Relaxed crystal structures

La3Ru7B2 (R-3m), relaxed in r2SCAN:
{"group": "R-3m", "cell": {"a": 5.539, "c": 22.126}, "sites": [["La", "3a", 0, 0, 0], ["La", "6c", 0, 0, 0.1416], ["Ru", "3b", 0, 0, 0.5], ["B", "6c", 0, 0, 0.3343], ["Ru", "18h", 0.1667, 0.8333, 0.2656]]}

Y3Ni7B2 (R-3m), relaxed in r2SCAN:
{"group": "R-3m", "cell": {"a": 5.063, "c": 21.292}, "sites": [["Y", "3a", 0, 0, 0], ["Y", "6c", 0, 0, 0.1448], ["Ni", "3b", 0, 0, 0.5], ["B", "6c", 0, 0, 0.3315], ["Ni", "18h", 0.1687, 0.8313, 0.2666]]}

CaRh3 (R-3m), relaxed in r2SCAN:
{"group": "R-3m", "cell": {"a": 5.255, "c": 25.899}, "sites": [["Ca", "3a", 0, 0, 0], ["Ca", "6c", 0, 0, 0.1398], ["Rh", "3b", 0, 0, 0.5], ["Rh", "6c", 0, 0, 0.3326], ["Rh", "18h", 0.1678, 0.8322, 0.252]]}

LaCoNi2 (R-3m), relaxed in r2SCAN:
{"group": "R-3m", "cell": {"a": 5.034, "c": 25.031}, "sites": [["La", "3a", 0, 0, 0], ["La", "6c", 0, 0, 0.1375], ["Co", "3b", 0, 0, 0.5], ["Co", "6c", 0, 0, 0.3314], ["Ni", "18h", 0.169, 0.831, 0.2545]]}

Ca3Ni7Be2 (R-3m), relaxed in r2SCAN:
{"group": "R-3m", "cell": {"a": 5.022, "c": 22.522}, "sites": [["Ca", "3a", 0, 0, 0], ["Ca", "6c", 0, 0, 0.1413], ["Ni", "3b", 0, 0, 0.5], ["Be", "6c", 0, 0, 0.3325], ["Ni", "18h", 0.1691, 0.8309, 0.2588]]}

CeNi3 (R-3m), relaxed in r2SCAN:
{"group": "R-3m", "cell": {"a": 4.893, "c": 24.595}, "sites": [["Ce", "3a", 0, 0, 0], ["Ce", "6c", 0, 0, 0.1383], ["Ni", "3b", 0, 0, 0.5], ["Ni", "6c", 0, 0, 0.333], ["Ni", "18h", 0.1668, 0.8332, 0.2514]]}
